Relaxed structures: P63/mmc La(0001) on Fm-3m Ba2MgWO6(111)

9 cells of La(0001) on 4 of Ba2MgWO6(111), with [2-1-10] along [10-1]; the film is strained by +1.5% and +1.5% in the plane and −1.5% along its normal. The learned potential PET-MAD placed the film on the substrate, for up to three pairs of terminations. DFT then relaxed up to 6 Å on each side of the interface, with the rest of the substrate held and the rest of the film rigid, and the same atoms of each slab alone.

The interface (Ba32La36Mg16O96W16), relaxed in r2SCAN+rVV10:
196
Lattice="-11.4208 0 0 5.7104 -9.8907 0 0 0 43.2" pbc="T T F"
Mg -0.005 -6.597 7.489
Mg -2.86 -1.651 7.489
Ba -5.577 -9.816 8.135
O 2.851 -9.79 8.051
O -1.506 -7.465 8.109
O 1.514 -7.47 8.057
Ba -8.432 -4.87 8.135
O -0.004 -4.844 8.051
O -4.362 -2.52 8.109
O -1.342 -2.525 8.057
O 4.201 -7.463 8.208
O 1.346 -2.517 8.208
O -2.852 -9.802 8.269
O -4.202 -7.46 8.267
Ba -2.996 -5.028 8.256
O -5.707 -4.857 8.269
O -7.057 -2.514 8.267
Ba -5.851 -0.082 8.256
W 2.895 -8.22 9.221
W 0.04 -3.275 9.221
W -2.891 -8.264 9.27
W -5.747 -3.318 9.27
O 1.475 -9.043 10.334
O -1.38 -4.097 10.334
O 4.206 -9.068 10.351
O -4.229 -9.036 10.433
O -1.451 -9.007 10.415
O 2.819 -6.666 10.355
Ba -5.702 -6.59 10.414
O -2.813 -6.647 10.416
O -7.084 -4.091 10.433
O -4.306 -4.062 10.415
O 1.351 -4.123 10.351
O -5.668 -1.701 10.416
O -0.037 -1.72 10.355
Ba -8.557 -1.645 10.414
Ba -0.018 -6.606 10.572
Ba -2.873 -1.66 10.572
Mg -8.564 -4.945 11.622
Mg -2.856 -4.946 11.609
Mg -11.419 0 11.622
Mg -5.711 0 11.609
O -5.71 -8.17 12.847
Ba -2.855 -8.242 12.796
O 0 -8.17 12.847
Ba 2.855 -8.242 12.796
O -7.075 -5.806 12.847
O -4.346 -5.806 12.847
O -1.365 -5.806 12.847
O 1.365 -5.806 12.847
Ba -5.71 -3.297 12.796
Ba 0 -3.297 12.796
O -8.566 -3.224 12.847
O -2.855 -3.224 12.847
O -9.93 -0.861 12.847
O -7.201 -0.861 12.847
O -4.22 -0.861 12.847
O -1.49 -0.861 12.847
W -5.71 -6.594 13.961
W 0 -6.594 13.961
W -8.566 -1.649 13.961
W -2.855 -1.649 13.961
O -7.075 -7.382 15.076
O -4.346 -7.382 15.076
O -1.365 -7.382 15.076
O 1.365 -7.382 15.076
O -5.71 -5.018 15.076
O 0 -5.018 15.076
Ba -2.855 -4.945 15.127
Ba 2.855 -4.945 15.127
O -9.93 -2.436 15.076
O -7.201 -2.436 15.076
O -4.22 -2.436 15.076
O -1.49 -2.436 15.076
O -8.566 -0.072 15.076
O -2.855 -0.072 15.076
Ba -5.71 0 15.127
Ba 0 0 15.127
Mg -2.855 -8.242 16.293
Mg 2.855 -8.242 16.293
Mg -5.71 -3.297 16.293
Mg 0 -3.297 16.293
O -4.346 -9.103 17.509
O -1.365 -9.103 17.509
O 1.365 -9.103 17.509
O 4.346 -9.103 17.509
Ba -5.71 -6.594 17.458
Ba 0 -6.594 17.458
O -2.855 -6.521 17.509
O 2.855 -6.521 17.509
O -7.201 -4.157 17.509
O -4.22 -4.157 17.509
O -1.49 -4.157 17.509
O 1.49 -4.157 17.509
Ba -8.566 -1.649 17.458
O -5.71 -1.576 17.509
Ba -2.855 -1.649 17.458
O 0 -1.576 17.509
W -2.855 -4.945 18.624
W 2.855 -4.945 18.624
W -5.71 0 18.624
W 0 0 18.624
O -5.71 -8.315 19.738
O 0 -8.315 19.738
O -7.201 -5.733 19.738
O -4.22 -5.733 19.738
O -1.49 -5.733 19.738
O 1.49 -5.733 19.738
O -8.566 -3.369 19.738
O -2.855 -3.369 19.738
O -10.056 -0.788 19.738
O -7.075 -0.788 19.738
O -4.346 -0.788 19.738
O -1.365 -0.788 19.738
Ba -2.855 -8.242 19.79
Ba 2.855 -8.242 19.79
Ba -5.71 -3.297 19.79
Ba 0 -3.297 19.79
Mg -5.718 -6.597 20.929
Mg 0.006 -6.593 20.928
Mg -8.567 -1.649 20.931
Mg -2.852 -1.644 20.928
Ba 0.01 -9.884 22.089
O -1.49 -7.458 22.148
Ba 2.847 -4.951 22.132
Ba -2.841 -4.936 22.078
O -4.348 -2.506 22.149
Ba -0.01 -0.004 22.13
O -2.868 -9.841 22.191
O 2.862 -9.824 22.205
O -4.248 -7.473 22.181
O 1.488 -7.446 22.205
O 4.231 -7.445 22.225
O -5.739 -4.888 22.181
O 0.03 -4.873 22.17
O -7.102 -2.507 22.192
O -1.351 -2.483 22.171
O 1.395 -2.491 22.204
W -2.862 -8.241 23.263
W 2.863 -8.236 23.326
W -5.715 -3.303 23.264
W 0.016 -3.287 23.288
Ba -5.707 -6.591 24.33
Ba 0.008 -6.583 24.278
Ba -8.567 -1.647 24.342
Ba -2.845 -1.645 24.275
O -1.469 -9.016 24.444
O -2.839 -6.659 24.416
O -4.332 -4.069 24.419
O -1.377 -4.09 24.409
O -5.695 -1.706 24.447
O 1.48 -9.034 24.523
O 1.341 -4.065 24.531
O 0.004 -1.749 24.529
O -4.146 -9.005 24.554
O 4.178 -9.01 24.571
O 2.847 -6.713 24.573
O -7.021 -4.038 24.55
Mg -2.849 -4.942 25.486
Mg -5.728 -0.008 25.525
La 5.665 -9.831 26.231
La 2.887 -5.016 26.241
La -2.645 -8.191 26.541
La -0.113 -3.363 26.548
La -5.568 -3.14 26.53
La 2.583 -8.396 26.708
La -0.662 -6.19 28.067
La -4.837 -6.079 28.066
La -2.823 -2.402 28.083
La -6.262 -0.313 29.358
La -10.48 -0.427 29.909
La -8.462 -3.887 29.965
La -6.764 -7.184 30.174
La 1.306 -7.175 30.326
La -2.745 -0.2 30.32
La -2.721 -7.196 30.416
La -0.753 -3.718 30.444
La -4.782 -3.633 30.414
La -2.747 -9.259 33.2
La 1.06 -9.259 33.2
La 4.867 -9.259 33.2
La -4.65 -5.962 33.2
La -0.843 -5.962 33.2
La 2.964 -5.962 33.2
La -6.554 -2.666 33.2
La -2.747 -2.666 33.2
La 1.06 -2.666 33.2
La -4.656 -8.137 35.933
La -0.849 -8.137 35.933
La 2.958 -8.137 35.933
La -6.559 -4.84 35.933
La -2.752 -4.84 35.933
La 1.055 -4.84 35.933
La -8.463 -1.544 35.933
La -4.656 -1.544 35.933
La -0.849 -1.544 35.933

The strained slab of P63/mmc La(0001) alone (La36), relaxed in r2SCAN+rVV10:
36
Lattice="-11.4208 0 0 5.7104 -9.8907 0 0 0 21.6" pbc="T T F"
La -2.714 -9.28 6.494
La 1.093 -9.281 6.492
La 4.9 -9.279 6.496
La -4.618 -5.983 6.495
La -0.81 -5.984 6.496
La 2.996 -5.982 6.495
La -6.521 -2.686 6.495
La -2.715 -2.684 6.496
La 1.094 -2.685 6.493
La -6.45 -7.123 9.284
La -2.644 -7.123 9.284
La 1.163 -7.123 9.284
La -8.354 -3.826 9.284
La -4.547 -3.827 9.284
La -0.739 -3.827 9.283
La -10.258 -0.529 9.284
La -6.45 -0.53 9.283
La -2.643 -0.529 9.283
La -2.654 -9.323 12.355
La 1.153 -9.323 12.355
La 4.96 -9.323 12.355
La -4.557 -6.026 12.355
La -0.75 -6.026 12.355
La 3.057 -6.026 12.355
La -6.461 -2.729 12.355
La -2.654 -2.729 12.355
La 1.153 -2.729 12.355
La -4.563 -8.201 15.088
La -0.756 -8.201 15.088
La 3.051 -8.201 15.088
La -6.467 -4.904 15.088
La -2.66 -4.904 15.088
La 1.147 -4.904 15.088
La -8.37 -1.607 15.088
La -4.563 -1.607 15.088
La -0.756 -1.607 15.088
